Relaxed surfaces of Rb3O8Ti8N4 (P-3m1)

Miller indices refer to the conventional cell with roughly a = 6.0 Å, c = 9.2 Å. A slab's termination, or an adsorbate's site, needn't be the most stable one. Unless it was free, the lattice is the bulk crystal's, which may come from another functional.

A (0001) slab (16 N, 32 O, 12 Rb and 32 Ti atoms), relaxed in r2SCAN:
92
Lattice="5.9984 0 0 0 10.3895 0 0 0 34.28" pbc="T T F"
Rb 0 0.364 8.149
Rb 2.999 8.344 8.095
Rb 0 5.073 8.173
O 1.491 9.557 10.249
O 4.507 9.557 10.249
O 0 1.772 10.307
O 2.999 1.753 10.31
O 1.481 4.36 10.298
O 4.518 4.36 10.298
O 0 6.945 10.261
O 2.999 6.95 10.305
Ti 1.525 0.895 11.335
Ti 4.473 0.895 11.335
Ti 0 3.456 11.345
Ti 2.999 3.515 11.302
Ti 1.52 6.088 11.334
Ti 4.479 6.088 11.334
Ti 0 8.65 11.289
Ti 2.999 8.719 11.389
N 0 0.03 12.544
N 2.999 0.029 12.549
N 1.499 2.63 12.544
N 4.499 2.63 12.544
N 0 5.227 12.546
N 2.999 5.215 12.542
N 1.494 7.826 12.539
N 4.505 7.826 12.539
Ti 2.999 1.743 13.693
Ti 2.999 6.936 13.737
Ti 0 6.983 13.708
Ti 1.502 9.557 13.747
Ti 4.496 9.557 13.747
Ti 0 1.775 13.769
Ti 1.517 4.371 13.751
Ti 4.482 4.371 13.751
O 0 3.49 14.776
O 2.999 3.501 14.848
O 1.497 6.089 14.848
O 4.501 6.089 14.848
O 0 8.686 14.849
O 2.999 8.692 14.775
O 1.486 0.894 14.851
O 4.513 0.894 14.851
Rb 2.999 1.745 16.924
Rb 0 6.937 16.932
Rb 2.999 5.201 17.142
Rb 0 10.383 17.138
Rb 2.999 8.648 17.348
Rb 0 3.45 17.356
O 0 1.694 19.432
O 1.513 4.301 19.429
O 4.485 4.301 19.429
O 2.999 6.899 19.431
O 1.502 9.495 19.432
O 4.496 9.495 19.432
O 2.999 1.704 19.504
O 0 6.892 19.505
Ti 1.482 0.824 20.529
Ti 4.516 0.824 20.529
Ti 2.999 3.42 20.511
Ti 1.497 6.027 20.533
Ti 4.501 6.027 20.533
Ti 0 8.649 20.543
Ti 0 3.452 20.587
Ti 2.999 8.602 20.572
N 1.5 2.565 21.736
N 4.498 2.565 21.736
N 0 5.166 21.731
N 2.999 5.164 21.736
N 1.506 7.758 21.741
N 4.493 7.758 21.741
N 0 10.369 21.738
N 2.999 10.357 21.734
Ti 2.999 1.739 22.935
Ti 1.474 4.3 22.945
Ti 4.525 4.3 22.945
Ti 0 6.865 22.891
Ti 1.48 9.496 22.946
Ti 4.519 9.496 22.946
Ti 0 1.68 22.978
Ti 2.999 6.935 22.991
O 1.519 0.835 23.982
O 4.48 0.835 23.982
O 0 3.441 23.97
O 2.999 3.423 23.973
O 1.508 6.028 24.031
O 4.49 6.028 24.031
O 0 8.634 23.975
O 2.999 8.639 24.019
Rb 2.999 0.121 26.107
Rb 2.999 4.831 26.131
Rb 0 7.24 26.185

A (01-12) slab (12 N, 24 O, 9 Rb and 24 Ti atoms), relaxed in r2SCAN with the first 23 atoms held:
69
Lattice="5.9984 0 0 0 13.8708 0 0 0 25.8177" pbc="T T F"
O 2.999 9.757 11.392
O 0 9.709 11.451
Ti 1.507 8.379 11.641
Ti 4.491 8.379 11.641
Rb 0 0 11.973
N 0 6.935 11.973
N 2.999 6.935 11.973
Ti 1.507 5.491 12.306
Ti 4.491 5.491 12.306
O 0 4.162 12.495
O 2.999 4.114 12.555
Rb 2.999 1.437 12.963
O 1.497 11.706 13.116
O 4.502 11.706 13.116
Ti 0 10.335 13.371
Ti 2.999 10.293 13.404
N 1.5 8.881 13.694
N 4.499 8.881 13.694
Ti 2.999 7.427 14.018
Ti 0 7.468 13.984
O 1.503 6.055 14.272
O 4.496 6.055 14.272
Rb 0 2.454 14.426
Rb 2.999 8.172 7.08
O 0 5.787 7.925
O 2.999 5.769 7.933
Ti 1.492 4.539 8.361
Ti 4.506 4.539 8.361
N 0 3.058 8.506
N 2.999 3.087 8.519
Rb 0 10.025 8.837
O 2.999 0.478 8.879
Ti 1.496 1.649 9.005
Ti 4.503 1.649 9.005
O 0 0.443 9.071
O 1.5 7.824 9.681
O 4.498 7.824 9.681
Ti 0 6.444 9.902
Ti 2.999 6.425 9.948
N 1.49 5.026 10.279
N 4.508 5.026 10.279
Ti 0 3.625 10.592
Ti 2.999 3.645 10.576
Rb 2.999 12.228 10.581
O 1.502 2.153 10.821
O 4.496 2.153 10.821
O 0 13.654 14.82
O 2.999 13.612 14.869
Ti 1.49 12.203 15.046
Ti 4.509 12.203 15.046
N 0 10.805 15.386
N 2.999 10.811 15.39
Rb 2.999 4.056 15.583
Ti 1.495 9.386 15.755
Ti 4.503 9.386 15.755
O 0 8.047 15.945
O 2.999 8.021 15.976
Ti 2.999 0.365 16.624
O 1.513 1.561 16.57
O 4.486 1.561 16.57
Ti 0 0.23 16.669
Rb 0 5.659 16.861
N 1.496 12.785 17.153
N 4.502 12.785 17.153
Ti 0 11.288 17.304
Ti 2.999 11.358 17.284
O 1.515 10.054 17.74
O 4.483 10.054 17.74
Rb 2.999 8.089 18.831

A (11-20) slab (16 N, 32 O, 12 Rb and 32 Ti atoms), relaxed in r2SCAN with the first 46 atoms held:
92
Lattice="9.19 0 0 0 10.3895 0 0 0 26.4048" pbc="T T F"
N 4.595 0 10.949
Rb 0.211 1.732 10.949
Ti 3.442 1.732 10.949
O 6.824 1.732 10.949
O 2.29 3.467 10.949
Ti 5.801 3.472 10.949
Rb 0 5.195 10.949
N 4.595 5.195 10.949
Ti 3.389 6.918 10.949
O 6.9 6.923 10.949
O 2.366 8.658 10.949
Ti 5.748 8.658 10.949
Rb 8.979 8.658 10.949
N 4.595 2.597 12.449
Ti 3.389 4.333 12.441
O 6.9 4.331 12.446
O 2.29 6.059 12.446
Ti 5.801 6.056 12.441
N 4.595 7.792 12.449
O 2.29 0.864 12.452
Ti 5.801 0.861 12.456
Ti 3.389 9.528 12.456
O 6.9 9.525 12.452
Rb 0 0 13.948
N 4.595 0 13.948
Ti 3.389 1.723 13.948
O 6.9 1.728 13.948
O 2.366 3.463 13.948
Ti 5.748 3.463 13.948
Rb 8.979 3.463 13.948
N 4.595 5.195 13.948
Rb 0.211 6.926 13.948
Ti 3.442 6.926 13.948
O 6.824 6.926 13.948
O 2.29 8.661 13.948
Ti 5.801 8.667 13.948
O 2.29 0.864 15.445
Ti 5.801 0.861 15.44
N 4.595 2.597 15.448
N 4.595 7.792 15.448
Ti 3.389 9.528 15.44
O 6.9 9.525 15.445
Ti 3.389 4.333 15.456
O 6.9 4.331 15.451
O 2.29 6.059 15.451
Ti 5.801 6.056 15.456
Rb 9.094 3.384 6.824
Rb 0.096 7.006 6.824
Rb 0 0 7.742
O 6.942 1.988 7.939
O 2.318 3.187 7.91
O 6.872 7.202 7.91
O 2.248 8.401 7.939
N 4.595 0 7.999
N 4.595 5.195 8.012
Ti 3.394 1.605 8.23
Ti 5.804 3.589 8.236
Ti 3.386 6.8 8.236
Ti 5.796 8.785 8.23
Ti 5.891 1.02 9.255
Ti 3.294 4.181 9.265
Ti 5.896 6.209 9.265
Ti 3.299 9.37 9.255
O 2.244 0.743 9.432
O 6.947 4.434 9.435
O 2.243 5.955 9.435
O 6.946 9.647 9.432
N 4.597 2.603 9.464
N 4.593 7.787 9.464
N 4.595 0 16.908
O 6.9 1.847 16.93
N 4.595 5.195 16.932
O 2.29 8.543 16.93
O 2.218 3.352 16.967
O 6.972 7.038 16.967
Ti 3.288 1.581 17.102
Ti 5.879 3.601 17.125
Rb 0 5.195 17.068
Ti 3.311 6.788 17.125
Ti 5.902 8.809 17.102
Ti 5.777 0.985 18.147
Ti 3.413 9.404 18.147
Ti 3.378 4.207 18.158
Ti 5.812 6.183 18.158
N 4.57 2.593 18.382
N 4.62 7.797 18.382
O 2.326 0.56 18.478
Rb 0.009 1.926 18.452
O 6.859 4.569 18.456
O 2.331 5.821 18.456
Rb 9.181 8.464 18.452
O 6.864 9.829 18.478

A (10-10) slab (8 N, 16 O, 6 Rb and 16 Ti atoms), relaxed in r2SCAN with the first 18 atoms held:
46
Lattice="5.9984 0 0 0 9.19 0 0 0 26.2922" pbc="T T F"
N 1.5 4.595 11.411
N 4.499 4.595 11.411
O 0 2.29 12.281
O 2.999 2.366 12.277
Ti 2.999 5.748 12.277
Ti 0 5.801 12.286
Rb 2.999 8.979 12.277
Ti 1.492 3.389 13.147
Ti 4.506 3.389 13.147
O 1.497 6.9 13.145
O 4.502 6.9 13.145
Rb 0 0 14.009
N 0 4.595 14.009
N 2.999 4.595 14.009
O 1.497 2.29 14.873
O 4.502 2.29 14.873
Ti 1.492 5.801 14.87
Ti 4.506 5.801 14.87
Rb 2.253 0.802 7.397
Ti 4.522 3.762 8.193
O 1.446 7.395 8.205
N 3.093 4.759 8.848
N 5.923 4.76 8.856
Ti 1.501 6.111 9.312
O 4.456 2.447 9.481
Rb 5.814 0.118 9.765
O 1.496 2.284 9.808
Ti 4.485 5.826 9.934
Ti 2.856 3.346 10.528
O 2.973 6.87 10.525
Ti 0.091 3.423 10.59
O 0.033 6.83 10.552
Ti 3.038 3.394 15.723
Ti 5.99 3.381 15.748
O 0.028 6.927 15.777
O 3.002 6.877 15.766
Rb 1.932 0.065 16.582
N 1.511 4.618 16.632
N 4.517 4.614 16.605
Ti 3.141 5.828 17.342
Ti 5.89 5.846 17.336
O 0.173 2.248 17.473
O 2.963 2.348 17.553
Ti 1.524 3.265 18.052
O 4.502 6.76 18.276
Rb 4.642 0.502 18.925

A (01-11) slab (12 N, 24 O, 9 Rb and 24 Ti atoms), relaxed in r2SCAN with the first 23 atoms held:
69
Lattice="5.9984 0 0 -2.9992 10.5566 0 0 0 28.4379" pbc="T T F"
Rb 0 3.592 12.472
O 2.999 6.321 12.919
O 0 6.256 12.96
Ti -1.492 7.639 13.173
Ti 1.492 7.639 13.173
N 0 9.113 13.33
N 2.999 9.113 13.33
Ti 1.507 0.03 13.486
Ti 4.491 0.03 13.486
O 0 1.348 13.741
O 2.999 1.413 13.7
Rb 2.999 4.077 14.187
O -1.497 7.531 15.216
O 1.497 7.531 15.216
Ti 0 8.911 15.423
Ti 2.999 8.961 15.405
Rb 0 5.113 15.591
N -1.5 10.391 15.591
N 1.5 10.391 15.591
Ti 0 1.314 15.759
Ti 2.999 1.264 15.777
O 1.497 2.694 15.966
O 4.502 2.694 15.966
Rb 1.657 3.131 6.038
O 0.04 4.027 8.159
O 3.013 3.977 8.265
Rb 4.945 1.158 8.488
Ti 4.518 5.13 8.756
Ti 1.507 5.162 8.807
N 0.018 6.619 8.787
N 3.019 6.605 8.776
Ti -1.474 8.047 9.127
Ti 1.515 8.027 9.136
O 0.039 9.399 9.14
O 3.018 9.365 9.134
O 4.504 4.971 10.631
O 1.516 4.982 10.67
Rb 2.829 2.375 10.8
Ti 3.022 6.435 10.936
Ti 0.003 6.467 10.93
N -1.504 7.874 11.106
N 1.521 7.868 11.108
Ti 0.006 9.31 11.205
Ti 3.008 9.341 11.239
O 1.497 0.127 11.487
O 4.503 0.152 11.454
Rb 3 6.253 17.218
O 0 8.857 17.418
O 2.999 8.839 17.499
Ti -1.522 10.204 17.707
Ti 1.522 10.204 17.706
N 0 1.092 17.803
N 2.999 1.105 17.838
Ti 1.468 2.526 17.965
Ti 4.53 2.526 17.964
O 2.999 3.894 18.245
O -0.001 4.015 18.215
Rb 0 7.292 19.513
Ti 2.998 0.945 19.799
Ti 0 0.979 19.787
O -1.496 10.126 19.837
O 1.496 10.127 19.836
N 1.504 2.395 20.132
N 4.494 2.396 20.132
Ti 0 3.883 20.078
Ti 3 3.894 20.099
O 1.512 5.086 20.483
O 4.485 5.087 20.482
Rb 2.999 7.933 20.848
